Relaxed crystal structures

Hf2NbGe2 (P4/mbm), relaxed in r2SCAN:
{"group": "P4/mbm", "cell": {"a": 6.933, "c": 3.744}, "sites": [["Hf", "4g", 0.1735, 0.6735, 0], ["Nb", "2b", 0, 0, 0.5], ["Ge", "4h", 0.3703, 0.8703, 0.5]]}

Hf5Ge3B (P63/mcm), relaxed in r2SCAN:
{"group": "P6_3/mcm", "cell": {"a": 8.013, "c": 5.582}, "sites": [["Hf", "4d", "1/3", "2/3", 0], ["Hf", "6g", 0.2407, 0, 0.25], ["Ge", "6g", 0.6021, 0, 0.25], ["B", "2b", 0, 0, 0]]}
